Relaxed surfaces of SbNi3 (Pmmn)

Miller indices refer to the conventional cell with roughly a = 5.3 Å, b = 4.2 Å, c = 4.5 Å. A slab's termination, or an adsorbate's site, needn't be the most stable one. Unless it was free, the lattice is the bulk crystal's, which may come from another functional.

A (001) slab (12 Ni and 4 Sb atoms), relaxed in r2SCAN:
16
Lattice="4.2439 0 0 0 5.2736 0 0 0 21.6373" pbc="T T F"
Sb 0 0 7.057
Ni 0 2.637 7.334
Ni 2.122 1.326 7.835
Ni 2.122 3.948 7.835
Ni 0 1.29 9.348
Ni 0 3.983 9.348
Ni 2.122 0 10.022
Sb 2.122 2.637 10.019
Sb 0 0 11.618
Ni 0 2.637 11.616
Ni 2.122 1.346 12.289
Ni 2.122 3.927 12.289
Ni 0 1.311 13.802
Ni 0 3.963 13.802
Ni 2.122 0 14.304
Sb 2.122 2.637 14.58

A (001) slab with F added as an adsorbate (1 F, 24 Ni and 8 Sb atoms), relaxed in r2SCAN with the first 16 atoms held:
33
Lattice="4.2439 5.2736 0 -4.2439 5.2736 0 0 0 21.6373" pbc="T T F"
Sb 0 0 5.807
Sb 0 5.274 5.807
Ni 0 2.637 6.084
Ni 0 7.91 6.084
Ni -2.122 3.948 6.585
Ni 2.122 3.948 6.585
Ni -2.122 6.599 6.585
Ni 2.122 6.599 6.585
Ni 0 1.29 8.098
Ni 0 3.983 8.098
Ni 0 6.564 8.098
Ni 0 9.257 8.098
Sb -2.122 2.637 8.769
Sb 2.122 2.637 8.769
Ni -2.122 5.274 8.772
Ni 2.122 5.274 8.772
Ni 0.001 2.652 10.383
Sb -4.241 5.273 10.363
Sb -0.004 5.273 10.364
Ni 0.002 7.894 10.383
Ni 2.122 3.927 11.012
Ni 2.122 6.62 11.012
Ni -2.124 3.939 11.059
Ni -2.124 6.608 11.059
Ni 0.006 9.25 12.55
Ni 0.006 1.294 12.55
Ni 0.013 3.921 12.556
Ni 0.012 6.625 12.557
Ni 2.204 5.273 13.013
Ni -2.216 5.274 13.188
Sb 2.111 2.667 13.316
Sb 2.111 7.878 13.317
F -0.423 5.27 14.08

A (001) slab with F added as an adsorbate (1 F, 24 Ni and 8 Sb atoms), relaxed in r2SCAN with the first 16 atoms held:
33
Lattice="4.2439 5.2736 0 -4.2439 5.2736 0 0 0 21.6373" pbc="T T F"
Sb 0 0 5.807
Sb 0 5.274 5.807
Ni 0 2.637 6.084
Ni 0 7.91 6.084
Ni -2.122 3.948 6.585
Ni 2.122 3.948 6.585
Ni -2.122 6.599 6.585
Ni 2.122 6.599 6.585
Ni 0 1.29 8.098
Ni 0 3.983 8.098
Ni 0 6.564 8.098
Ni 0 9.257 8.098
Sb -2.122 2.637 8.769
Sb 2.122 2.637 8.769
Ni -2.122 5.274 8.772
Ni 2.122 5.274 8.772
Ni 0 2.648 10.387
Sb 0 5.271 10.364
Ni 0 7.893 10.387
Sb 0 10.544 10.364
Ni -2.127 3.93 11.034
Ni 2.127 3.93 11.034
Ni -2.127 6.61 11.034
Ni 2.127 6.61 11.034
Ni 0 3.895 12.547
Ni 0 6.643 12.547
Ni 0 1.282 12.562
Ni 0 9.255 12.562
Ni -2.194 5.268 13.088
Ni 2.194 5.268 13.088
Sb -2.122 7.905 13.322
Sb 2.122 7.905 13.322
F 0 5.269 14.043

A (001) slab with F added as an adsorbate (1 F, 24 Ni and 8 Sb atoms), relaxed in r2SCAN with the first 16 atoms held:
33
Lattice="4.2439 5.2736 0 -4.2439 5.2736 0 0 0 21.6373" pbc="T T F"
Sb 0 0 5.807
Sb 0 5.274 5.807
Ni 0 2.637 6.084
Ni 0 7.91 6.084
Ni -2.122 3.948 6.585
Ni 2.122 3.948 6.585
Ni -2.122 6.599 6.585
Ni 2.122 6.599 6.585
Ni 0 1.29 8.098
Ni 0 3.983 8.098
Ni 0 6.564 8.098
Ni 0 9.257 8.098
Sb -2.122 2.637 8.769
Sb 2.122 2.637 8.769
Ni -2.122 5.274 8.772
Ni 2.122 5.274 8.772
Ni 0 2.637 10.361
Sb -4.236 5.274 10.373
Sb -0.008 5.274 10.373
Ni 0 7.911 10.361
Ni 2.122 3.931 11.022
Ni 2.122 6.616 11.02
Ni -2.122 3.944 11.08
Ni -2.122 6.602 11.08
Ni 0.006 1.321 12.553
Ni -0.008 3.955 12.553
Ni -0.006 6.595 12.553
Ni 0.008 9.228 12.553
Ni 2.122 5.273 13.034
Ni -2.122 5.279 13.201
Sb 2.122 2.689 13.321
Sb 2.122 7.857 13.32
F -2.122 5.255 14.978
